Relaxed structures from a DFT study of these cases:
- an O vacancy with added H near the interface of amorphous Al2O3 on β-Ga2O3(-201)
- an O vacancy near the interface of amorphous Al2O3 on β-Ga2O3(-201)

They can include metastable forms and reference structures, such as a clean host or a free molecule. Learned potentials proposed many of the starting structures, and made any amorphous part.

A periodic cell (Al48Ga60HO162, charge -1), relaxed in r2SCAN:
271
Lattice="10.5862 0 0 0.3246 10.5813 0 0 0 25.3893" pbc="T T T"
Al 0.461 9.938 0.022
Ga 5.97 8.687 0.119
Ga 3.682 6.658 0.217
Ga 9.877 2.256 0.342
Ga 7.826 0.152 0.412
Ga 1.694 4.237 0.447
O 3.383 4.857 0.817
O 5.452 6.942 0.771
O 7.611 9.078 1.016
O 0.985 2.671 1.074
O 0.405 5.52 1.056
O 8.395 6.143 1.144
O 4.765 9.96 1.09
O 9.592 0.472 1.166
O 3.882 1.917 1.235
O 6.201 4.028 1.159
O 6.651 1.445 1.251
O 2.608 7.699 1.265
O 10.494 8.494 1.29
O 1.848 10.432 1.299
O 8.799 3.396 1.38
Ga 6.457 5.886 2.019
Ga 4.343 3.766 2.096
Ga 2.079 1.604 2.225
Ga 1.045 7.191 2.239
Ga 8.696 8.025 2.171
Ga 3.213 9.278 2.158
Ga 5.064 0.802 2.425
Ga 7.267 2.906 2.486
Ga 9.384 4.954 2.463
Ga 10.849 10.114 2.622
O 4.94 5.316 3.126
O 7.122 7.365 3.133
O 2.76 3.216 3.154
O 9.904 6.718 3.241
O 3.308 0.382 3.282
O 5.505 2.53 3.335
O 7.671 4.654 3.337
O 2.083 6.028 3.408
O 4.292 8.181 3.39
O 1.496 8.83 3.391
O 9.262 9.447 3.424
O 0.631 1.084 3.469
O 10.532 3.931 3.535
O 6.468 10.247 3.47
O 8.344 1.758 3.558
Ga 3.787 6.499 3.965
Ga 5.987 8.535 4.004
Ga 7.801 0.1 4.131
Ga 10.015 2.273 4.138
Ga 1.661 4.364 4.073
Ga 3.179 0.521 5.147
Ga 9.769 6.879 5.122
Ga 5.394 2.637 5.22
Ga 7.566 4.79 5.195
Ga 1.391 8.943 5.242
O 4.892 0.932 5.652
O 7.11 3.09 5.683
O 9.28 5.203 5.703
O 0.871 7.26 5.714
O 3.078 9.421 5.729
O 1.5 4.491 5.931
O 6.409 5.974 5.93
O 3.668 6.603 5.862
O 8.617 8.054 5.902
O 5.848 8.707 5.869
O 10.8 10.159 5.933
O 7.694 0.26 5.96
O 2.055 1.72 5.951
O 9.881 2.417 5.969
O 4.234 3.835 5.951
Ga 4.857 5.393 6.948
Ga 4.101 8.356 6.948
Ga 6.257 10.472 6.937
Ga 0.501 1.129 6.982
Ga 8.121 2.029 6.979
Ga 2.672 3.253 6.98
Ga 10.288 4.146 6.993
Ga 1.898 6.237 6.971
Ga 7.064 7.496 6.952
Ga 9.237 9.591 6.96
O 6.446 1.551 7.802
O 9.383 0.786 7.926
O 2.519 7.791 7.948
O 7.454 9.176 7.914
O 0.918 2.907 7.991
O 8.724 3.567 8.002
O 3.107 5.025 7.988
O 0.341 5.672 7.997
O 5.277 7.13 7.97
O 4.724 9.902 7.966
O 1.559 0.054 8.199
O 3.701 2.193 8.211
O 5.896 4.345 8.21
O 8.097 6.41 8.198
O 10.276 8.522 8.199
Ga 3.246 0.501 8.774
Ga 5.382 2.672 8.774
Ga 7.585 4.759 8.814
Ga 9.771 6.861 8.809
Ga 1.375 8.97 8.788
H 7.515 0.464 9.262
Ga 9.044 0.837 9.832
Ga 5.232 7.285 9.847
Ga 7.429 9.518 9.825
Ga 0.759 2.986 9.861
Ga 2.995 5.14 9.863
O 0.217 1.312 10.39
O 2.469 3.459 10.4
O 4.688 5.61 10.424
O 6.911 7.777 10.402
O 9.168 9.68 10.53
O 3.094 0.646 10.627
O 5.286 2.785 10.639
O 10.222 4.216 10.637
O 4.026 8.433 10.62
O 1.304 9.077 10.647
O 8.053 2.17 10.732
O 7.469 4.923 10.674
O 1.841 6.325 10.669
O 9.679 6.943 10.675
O 6.126 10.565 10.704
Ga 1.319 0.281 11.601
Ga 2.486 7.864 11.646
Ga 6.473 1.538 11.65
Ga 3.521 2.412 11.658
Ga 8.671 3.68 11.696
Ga 5.701 4.545 11.703
Ga 0.268 5.733 11.667
Ga 7.891 6.667 11.679
Ga 4.619 9.977 11.655
Ga 10.123 8.699 11.756
O 1.966 1.808 12.628
O 4.114 3.977 12.648
O 4.713 1.217 12.741
O 6.326 6.09 12.692
O 2.893 9.615 12.673
O 10.758 10.27 12.717
O 6.896 3.329 12.763
O 9.115 5.397 12.781
O 0.705 7.518 12.802
O 8.545 8.124 12.75
O 7.519 0.449 12.858
O 9.709 2.596 12.89
O 1.292 4.683 12.873
O 5.67 8.919 12.88
O 3.462 6.854 12.964
Ga 9.227 0.898 13.339
Ga 0.825 3 13.405
Ga 7.372 9.344 13.405
Ga 2.962 5.159 13.457
Ga 5.163 7.27 13.477
Al 2.792 9.746 14.434
Al 4.668 1.227 14.528
Al 6.875 3.393 14.544
Al 9.132 5.495 14.595
Al 0.569 7.639 14.608
O 6.296 1.771 15.026
O 4.446 10.172 14.965
O 8.531 3.88 15.107
O 10.768 5.975 15.129
O 1.306 0.254 15.171
O 9.088 0.99 15.194
O 0.75 2.931 15.242
O 5.657 4.543 15.226
O 2.17 8.245 15.163
O 2.877 5.058 15.272
O 8.013 6.674 15.336
O 5.327 7.375 15.33
O 7.268 9.494 15.261
O 3.526 2.323 15.372
O 9.997 8.755 15.408
Al 6.43 6.08 15.938
Al 1.864 1.727 16.024
Al 7.32 0.667 16.104
Al 4.061 3.911 16.103
Al 9.642 2.73 16.217
Al 5.567 9.062 16.162
Al 10.507 10.36 16.171
Al 1.353 5.157 16.443
Al 8.463 8.298 16.421
Al 2.348 8.315 16.962
O 5.657 0.127 17.08
O 0.111 1.378 17.137
O 7.983 2.238 17.105
O 10.475 4.18 17.195
O 8.733 10.196 17.234
O 1.511 6.787 17.347
O 6.751 8.078 17.34
O 3.953 9.052 17.27
O 2.646 4.18 17.439
O 6.922 5.248 17.411
O 1.043 9.454 17.464
O 2.611 1.043 17.562
O 5.091 3.514 17.674
O 9.313 7.196 17.708
Al 4.099 0.144 17.92
Al 6.973 3.407 18.1
Al 1.081 0.426 18.289
Al 8.209 5.95 18.364
Al 3.809 4.118 18.728
Al 0.33 7.433 18.682
Al 7.799 0.562 18.796
Al 10.217 4.112 18.923
O 8.464 4.263 18.998
Al 6.632 8.285 19.108
O 6.621 1.924 19.185
O 10.711 5.753 19.557
O 2.107 7.912 19.632
O 4.366 0.449 19.673
O 4.177 5.565 19.664
O 7.483 6.817 19.722
O 4.929 8.345 19.715
O 7.547 9.65 19.698
O 9.146 0.699 19.881
O 0.464 2.881 19.866
O 10.301 8.591 19.922
O 1.17 0.178 19.961
O 3.487 2.946 20.012
Al 3.613 7.181 20.112
Al 5.211 2.07 20.286
Al 1.938 3.074 20.826
Al 4.413 9.717 20.797
Al 10.527 1.281 20.898
Al 1.23 9.108 20.852
Al 9.054 9.619 20.855
O 5.816 3.725 20.979
Al 5.032 5.304 21.342
Al 0.33 5.83 21.303
Al 7.989 6.505 21.392
O 1.667 4.666 21.675
O 9.242 5.247 21.834
O 4.091 6.868 21.8
O 2.916 9.433 21.772
O 8.643 8.043 21.922
O 10.598 10.248 21.917
O 5.391 1.482 21.984
O 1.575 1.828 21.96
O 0.906 7.333 22
O 6.411 6.244 22.076
O 5.548 9.323 22.083
O 9.495 2.217 22.231
O 8.143 10.564 22.309
Al 6.162 0.076 22.744
Al 5.611 3.142 22.771
O 4.294 4.418 22.774
Al 5.486 7.649 22.825
Al 8.893 3.743 22.892
Al 9.261 0.652 23.21
Al 2.651 4.763 23.175
O 7.198 3.712 23.496
Al 3.107 9.417 23.561
Al 1.742 1.722 23.683
Al 0.983 7.376 23.734
Al 8.628 8.293 23.673
O 6.919 7.965 23.988
O 3.062 0.537 24.104
O 2.067 3.41 24.153
O 2.2 6.14 24.211
O 9.869 7.043 24.231
O 4.272 8.166 24.184
O 1.528 8.959 24.255
O 0.239 1.03 24.352
O 5.279 2.424 24.414
O 9.765 4.152 24.395
O 9.415 9.73 24.392
O 6.207 10.503 24.498
O 8.262 1.671 24.666
Al 4.499 0.974 25.151
Al 6.829 2.887 25.158
Al 9.59 5.658 25.287

A periodic cell (Al48Ga60HO162, charge -1), relaxed in r2SCAN:
271
Lattice="10.5862 0 0 0.3246 10.5813 0 0 0 25.3893" pbc="T T T"
Al 0.455 9.944 0.024
Ga 5.961 8.689 0.117
Ga 3.668 6.665 0.217
Ga 9.869 2.263 0.34
Ga 7.817 0.156 0.411
Ga 1.681 4.242 0.447
O 3.373 4.862 0.808
O 5.441 6.946 0.766
O 0.395 5.532 1.05
O 7.601 9.083 1.018
O 0.977 2.672 1.07
O 8.377 6.134 1.145
O 4.758 9.966 1.087
O 9.582 0.479 1.165
O 6.643 1.448 1.247
O 3.876 1.92 1.233
O 6.191 4.03 1.158
O 2.587 7.714 1.251
O 10.473 8.51 1.294
O 1.842 10.442 1.299
O 8.782 3.396 1.376
Ga 6.443 5.888 2.016
Ga 4.334 3.768 2.084
Ga 2.073 1.609 2.231
Ga 1.026 7.203 2.231
Ga 8.678 8.044 2.187
Ga 3.198 9.288 2.156
Ga 5.059 0.8 2.424
Ga 7.261 2.901 2.487
Ga 9.354 4.965 2.47
Ga 10.822 10.128 2.626
O 2.751 3.226 3.14
O 4.926 5.319 3.113
O 7.107 7.366 3.131
O 9.876 6.739 3.238
O 3.312 0.393 3.296
O 5.499 2.529 3.331
O 7.657 4.637 3.36
O 2.065 6.04 3.384
O 4.275 8.182 3.36
O 1.468 8.846 3.388
O 0.622 1.089 3.471
O 10.525 3.94 3.506
O 9.243 9.464 3.458
O 6.46 10.253 3.481
O 8.329 1.758 3.572
Ga 3.769 6.504 3.947
Ga 5.964 8.537 3.991
Ga 10.007 2.287 4.126
Ga 1.649 4.377 4.051
Ga 7.776 0.115 4.194
Ga 9.741 6.903 5.12
Ga 3.21 0.51 5.174
Ga 5.393 2.636 5.202
Ga 7.576 4.753 5.229
Ga 1.367 8.972 5.237
O 4.919 0.944 5.701
O 7.093 3.059 5.737
O 9.287 5.221 5.676
O 0.847 7.285 5.7
O 3.06 9.41 5.695
O 3.651 6.589 5.832
O 5.81 8.668 5.843
O 9.91 2.451 5.947
O 4.235 3.834 5.929
O 1.511 4.504 5.901
O 7.674 0.269 6.021
O 2.086 1.712 5.975
O 6.416 5.939 5.956
O 8.584 8.058 5.96
O 10.797 10.196 5.994
Ga 4.839 5.372 6.944
Ga 1.897 6.242 6.941
Ga 4.098 8.35 6.918
Ga 0.518 1.191 7.007
Ga 2.695 3.271 6.974
Ga 10.299 4.15 6.963
Ga 7.002 7.48 6.971
Ga 9.312 9.51 6.962
Ga 6.241 10.468 7.015
Ga 8.133 2.046 7.052
O 8.686 3.704 7.92
O 2.561 7.766 7.934
O 4.582 9.953 7.882
O 6.568 1.432 8.032
O 1.003 2.967 7.986
O 3.109 5.02 7.977
O 0.371 5.631 7.986
O 5.206 7.045 7.964
O 9.537 1.275 8.099
O 6.94 9.03 8.074
O 1.506 0.072 8.249
O 3.738 2.212 8.22
O 5.881 4.314 8.223
O 8.088 6.467 8.242
O 10.417 8.382 8.175
H 8.751 10.08 8.256
Ga 3.199 0.544 8.763
Ga 5.423 2.636 8.803
Ga 7.552 4.809 8.802
Ga 9.81 6.8 8.809
Ga 1.44 8.936 8.79
Ga 0.811 3.021 9.838
Ga 3.01 5.137 9.845
Ga 5.213 7.247 9.821
Ga 7.387 9.336 9.82
Ga 9.243 0.89 9.852
O 2.507 3.464 10.427
O 0.343 1.358 10.483
O 4.692 5.587 10.452
O 6.881 7.669 10.484
O 9.066 9.796 10.467
O 3.149 0.637 10.633
O 10.237 4.221 10.624
O 4.037 8.43 10.606
O 6.231 10.553 10.624
O 8.07 2.085 10.654
O 5.318 2.763 10.667
O 7.485 4.88 10.679
O 1.853 6.325 10.658
O 9.689 6.967 10.676
O 1.291 9.08 10.651
Ga 6.513 1.506 11.64
Ga 8.689 3.634 11.645
Ga 4.68 9.97 11.604
Ga 1.388 0.268 11.65
Ga 3.558 2.4 11.667
Ga 5.722 4.519 11.71
Ga 0.284 5.744 11.676
Ga 7.912 6.615 11.726
Ga 2.489 7.859 11.651
Ga 10.116 8.717 11.681
O 4.761 1.161 12.716
O 2.032 1.791 12.682
O 6.952 3.286 12.741
O 4.155 3.944 12.682
O 6.351 6.04 12.741
O 8.565 8.148 12.701
O 2.911 9.597 12.67
O 10.744 10.261 12.668
O 9.14 5.393 12.779
O 0.714 7.517 12.787
O 5.696 8.908 12.849
O 7.538 0.442 12.864
O 9.731 2.58 12.857
O 1.316 4.672 12.861
O 3.482 6.839 12.952
Ga 9.245 0.89 13.343
Ga 0.848 2.989 13.39
Ga 7.391 9.338 13.405
Ga 2.989 5.142 13.451
Ga 5.183 7.26 13.459
Al 2.814 9.726 14.434
Al 4.688 1.205 14.511
Al 6.902 3.372 14.528
Al 9.156 5.48 14.595
Al 0.581 7.633 14.591
O 6.312 1.755 15.012
O 4.468 10.151 14.953
O 8.554 3.864 15.095
O 0.204 5.966 15.12
O 1.318 0.235 15.156
O 9.105 0.981 15.19
O 0.76 2.913 15.226
O 5.682 4.517 15.214
O 2.183 8.229 15.157
O 2.898 5.044 15.266
O 8.032 6.665 15.322
O 5.349 7.365 15.314
O 7.282 9.481 15.255
O 3.548 2.301 15.361
O 10.009 8.745 15.399
Al 6.448 6.059 15.913
Al 1.879 1.71 16.007
Al 7.33 0.659 16.102
Al 4.08 3.891 16.094
Al 9.66 2.719 16.212
Al 5.581 9.046 16.159
Al 10.518 10.347 16.169
Al 1.373 5.148 16.439
Al 8.476 8.289 16.418
Al 2.358 8.302 16.958
O 5.669 0.118 17.071
O 0.125 1.367 17.127
O 7.992 2.23 17.094
O 10.49 4.17 17.186
O 8.745 10.188 17.228
O 1.524 6.776 17.346
O 6.765 8.074 17.337
O 3.965 9.04 17.26
O 2.657 4.163 17.429
O 6.935 5.243 17.396
O 2.623 1.029 17.549
O 1.055 9.445 17.458
O 5.103 3.509 17.669
O 9.324 7.187 17.702
Al 4.112 0.135 17.913
Al 6.983 3.4 18.092
Al 1.095 0.419 18.284
Al 8.214 5.945 18.359
Al 3.817 4.111 18.721
Al 0.34 7.426 18.682
Al 7.806 0.554 18.794
Al 10.226 4.107 18.916
O 8.473 4.257 18.986
Al 6.637 8.278 19.105
O 6.628 1.918 19.177
O 10.716 5.748 19.553
O 2.11 7.906 19.627
O 4.373 0.443 19.665
O 4.18 5.56 19.657
O 7.488 6.811 19.717
O 4.931 8.341 19.708
O 7.553 9.644 19.692
O 9.151 0.695 19.877
O 0.471 2.877 19.86
O 10.304 8.587 19.917
O 1.175 0.173 19.956
O 3.492 2.94 20.006
Al 3.616 7.176 20.107
Al 5.218 2.067 20.281
Al 1.944 3.071 20.824
Al 4.415 9.713 20.793
Al 10.531 1.279 20.896
Al 1.232 9.104 20.85
Al 9.057 9.615 20.854
O 5.819 3.722 20.974
Al 5.034 5.3 21.339
Al 0.331 5.825 21.302
Al 7.99 6.503 21.391
O 1.669 4.664 21.671
O 9.242 5.245 21.831
O 4.092 6.864 21.794
O 2.917 9.431 21.768
O 8.642 8.042 21.92
O 10.599 10.246 21.913
O 5.391 1.479 21.979
O 1.575 1.826 21.958
O 0.903 7.331 21.997
O 6.411 6.244 22.072
O 5.552 9.319 22.075
O 9.495 2.217 22.226
O 8.143 10.563 22.303
Al 6.161 0.073 22.742
Al 5.61 3.139 22.769
O 4.291 4.413 22.767
Al 5.483 7.648 22.823
Al 8.89 3.74 22.891
Al 9.258 0.652 23.209
Al 2.65 4.763 23.175
O 7.195 3.712 23.494
Al 3.1 9.419 23.559
Al 1.737 1.725 23.683
Al 0.976 7.377 23.732
Al 8.623 8.293 23.672
O 6.915 7.965 23.987
O 3.057 0.539 24.101
O 2.059 3.413 24.151
O 2.196 6.145 24.203
O 9.861 7.043 24.23
O 4.267 8.17 24.178
O 0.233 1.031 24.35
O 1.518 8.962 24.252
O 5.276 2.423 24.411
O 9.759 4.151 24.395
O 9.409 9.732 24.39
O 6.203 10.502 24.494
O 8.257 1.671 24.661
Al 4.494 0.975 25.151
Al 6.825 2.889 25.16
Al 9.578 5.658 25.288

A periodic cell (Al48Ga60HO162, charge -1), relaxed in r2SCAN:
271
Lattice="10.5862 0 0 0.3246 10.5813 0 0 0 25.3893" pbc="T T T"
Al 0.464 9.931 0.018
Ga 5.974 8.677 0.119
Ga 3.685 6.651 0.213
Ga 9.877 2.25 0.338
Ga 7.83 0.144 0.408
Ga 1.695 4.226 0.447
O 3.387 4.848 0.804
O 5.456 6.934 0.768
O 7.618 9.07 1.012
O 0.986 2.657 1.065
O 6.205 4.019 1.148
O 0.409 5.512 1.055
O 8.396 6.131 1.147
O 4.771 9.95 1.087
O 9.595 0.463 1.164
O 6.655 1.435 1.246
O 3.885 1.905 1.225
O 2.616 7.689 1.272
O 10.499 8.488 1.289
O 1.854 10.421 1.295
O 8.803 3.388 1.38
Ga 6.462 5.879 2.018
Ga 4.346 3.756 2.081
Ga 2.083 1.593 2.216
Ga 1.045 7.18 2.238
Ga 8.698 8.018 2.169
Ga 3.222 9.271 2.16
Ga 5.073 0.79 2.42
Ga 7.269 2.898 2.48
Ga 9.38 4.943 2.477
Ga 10.853 10.101 2.616
O 2.756 3.208 3.131
O 4.936 5.311 3.108
O 7.128 7.364 3.131
O 9.902 6.716 3.236
O 3.318 0.378 3.278
O 5.504 2.525 3.317
O 7.663 4.639 3.34
O 2.079 6.015 3.403
O 4.306 8.182 3.392
O 1.5 8.824 3.394
O 9.272 9.435 3.436
O 0.641 1.064 3.469
O 10.537 3.91 3.531
O 6.475 10.239 3.476
O 8.34 1.753 3.562
Ga 3.783 6.498 3.94
Ga 6 8.526 4.022
Ga 7.808 0.093 4.139
Ga 10.02 2.251 4.133
Ga 1.668 4.348 4.074
Ga 3.192 0.531 5.143
Ga 9.748 6.891 5.116
Ga 5.365 2.663 5.194
Ga 7.549 4.788 5.207
Ga 1.389 8.952 5.244
O 4.902 0.956 5.656
O 7.074 3.088 5.709
O 9.273 5.206 5.661
O 0.852 7.273 5.708
O 3.078 9.434 5.719
O 4.161 3.868 5.837
O 6.389 6.029 5.843
O 3.644 6.633 5.836
O 1.474 4.487 5.924
O 5.869 8.733 5.889
O 7.724 0.239 5.966
O 2.081 1.723 5.969
O 9.896 2.355 5.965
O 8.605 8.043 5.954
O 10.81 10.154 5.992
Ga 4.811 5.428 6.839
Ga 10.308 4.152 6.942
Ga 6.253 10.473 6.934
Ga 0.517 1.139 6.988
Ga 8.114 2.027 6.998
Ga 2.708 3.261 6.996
Ga 1.866 6.249 6.969
Ga 7.049 7.466 6.98
Ga 4.09 8.39 6.955
Ga 9.234 9.581 6.989
O 6.529 1.405 7.898
O 8.781 3.597 7.897
O 2.509 7.804 7.935
O 9.325 0.775 8.014
O 0.942 2.9 7.987
O 3.055 5.044 7.965
O 0.322 5.674 7.985
O 5.264 7.18 7.954
O 7.465 9.212 7.984
O 4.708 9.925 7.961
O 5.772 4.447 8.058
O 1.567 0.08 8.216
O 3.81 2.244 8.218
O 8.033 6.344 8.227
O 10.259 8.504 8.219
Ga 3.272 0.572 8.756
Ga 5.552 2.731 8.807
Ga 7.495 4.621 8.818
Ga 9.717 6.823 8.787
Ga 1.369 8.979 8.766
H 7.083 3.108 9.375
Ga 0.788 3.052 9.842
Ga 2.992 5.146 9.837
Ga 5.181 7.245 9.824
Ga 7.344 9.368 9.843
Ga 9.222 0.887 9.875
O 0.332 1.359 10.401
O 2.48 3.48 10.413
O 4.679 5.583 10.434
O 6.854 7.699 10.432
O 9.041 9.785 10.409
O 3.124 0.638 10.624
O 10.21 4.234 10.633
O 4.014 8.433 10.612
O 1.257 9.094 10.628
O 6.195 10.58 10.613
O 5.237 2.764 10.724
O 7.485 4.953 10.745
O 1.837 6.334 10.657
O 9.672 6.989 10.659
O 8.138 2.012 10.824
Ga 1.363 0.284 11.622
Ga 2.46 7.873 11.641
Ga 4.645 9.985 11.612
Ga 6.468 1.528 11.674
Ga 3.537 2.422 11.666
Ga 8.67 3.673 11.688
Ga 5.701 4.53 11.729
Ga 0.261 5.763 11.672
Ga 7.881 6.626 11.714
Ga 10.083 8.729 11.659
O 1.995 1.811 12.65
O 10.695 10.3 12.616
O 4.727 1.151 12.736
O 4.124 3.97 12.703
O 6.313 6.073 12.747
O 8.528 8.166 12.673
O 2.872 9.613 12.663
O 6.927 3.3 12.767
O 9.138 5.42 12.798
O 0.685 7.542 12.779
O 5.668 8.918 12.845
O 7.487 0.442 12.893
O 9.722 2.618 12.894
O 1.296 4.694 12.863
O 3.445 6.866 12.959
Ga 9.2 0.923 13.32
Ga 0.841 3.011 13.402
Ga 7.36 9.335 13.418
Ga 2.963 5.167 13.462
Ga 5.145 7.278 13.472
Al 2.792 9.734 14.428
Al 4.669 1.204 14.526
Al 6.881 3.383 14.552
Al 9.142 5.491 14.607
Al 0.563 7.64 14.586
O 6.29 1.764 15.029
O 4.443 10.149 14.961
O 1.297 0.247 15.148
O 8.535 3.878 15.11
O 0.191 5.978 15.128
O 9.086 0.987 15.181
O 0.756 2.93 15.238
O 5.661 4.53 15.228
O 2.163 8.238 15.156
O 2.88 5.057 15.276
O 8.015 6.676 15.328
O 5.325 7.374 15.325
O 7.261 9.479 15.265
O 3.529 2.306 15.366
O 9.989 8.753 15.391
Al 6.43 6.072 15.923
Al 1.862 1.716 16.012
Al 7.317 0.663 16.103
Al 4.062 3.899 16.098
Al 9.645 2.726 16.212
Al 5.562 9.049 16.17
Al 10.503 10.356 16.156
Al 1.359 5.152 16.443
Al 8.462 8.293 16.42
Al 2.342 8.306 16.956
O 5.649 0.118 17.075
O 0.109 1.37 17.125
O 7.982 2.233 17.096
O 10.476 4.176 17.191
O 8.73 10.191 17.228
O 6.75 8.072 17.342
O 3.948 9.041 17.27
O 2.646 4.167 17.437
O 6.925 5.245 17.401
O 1.513 6.779 17.351
O 1.038 9.448 17.451
O 2.605 1.03 17.551
O 5.093 3.506 17.672
O 9.314 7.189 17.704
Al 4.093 0.135 17.918
Al 6.973 3.4 18.095
Al 1.075 0.417 18.281
Al 8.207 5.944 18.36
Al 3.81 4.11 18.724
Al 0.33 7.422 18.682
Al 7.8 0.552 18.796
Al 10.216 4.105 18.92
O 8.463 4.256 18.992
Al 6.631 8.276 19.11
O 6.622 1.914 19.178
O 10.709 5.745 19.556
O 2.105 7.903 19.631
O 4.364 0.441 19.668
O 4.176 5.558 19.66
O 7.484 6.809 19.72
O 4.928 8.338 19.713
O 7.548 9.641 19.696
O 9.149 0.69 19.875
O 0.464 2.874 19.861
O 10.3 8.583 19.918
O 1.17 0.169 19.953
O 3.488 2.937 20.008
Al 3.612 7.173 20.11
Al 5.212 2.062 20.28
Al 1.939 3.066 20.822
Al 1.23 9.1 20.849
Al 4.412 9.71 20.795
Al 10.529 1.273 20.895
Al 9.055 9.609 20.854
O 5.816 3.717 20.973
Al 5.032 5.295 21.339
Al 0.33 5.82 21.302
Al 7.99 6.496 21.391
O 1.667 4.657 21.672
O 9.243 5.237 21.832
O 4.092 6.859 21.797
O 2.916 9.425 21.769
O 8.644 8.034 21.921
O 10.6 10.239 21.912
O 5.393 1.472 21.977
O 1.576 1.819 21.955
O 0.904 7.324 21.999
O 6.411 6.235 22.073
O 5.549 9.313 22.079
O 9.498 2.208 22.227
O 8.145 10.557 22.303
Al 6.164 0.067 22.74
Al 5.612 3.132 22.765
O 4.294 4.408 22.768
Al 5.487 7.639 22.823
Al 8.894 3.732 22.89
Al 9.263 0.643 23.207
Al 2.652 4.754 23.174
O 7.199 3.701 23.49
Al 3.107 9.406 23.558
Al 1.743 1.713 23.679
Al 0.982 7.365 23.732
Al 8.629 8.281 23.673
O 6.92 7.955 23.986
O 3.063 0.526 24.098
O 2.066 3.4 24.149
O 2.2 6.133 24.206
O 9.869 7.03 24.232
O 4.272 8.155 24.181
O 0.24 1.018 24.347
O 1.528 8.948 24.253
O 5.28 2.412 24.406
O 9.765 4.14 24.394
O 9.417 9.72 24.387
O 6.209 10.492 24.493
O 8.265 1.663 24.662
Al 4.501 0.963 25.145
Al 6.828 2.878 25.152
Al 9.59 5.644 25.291
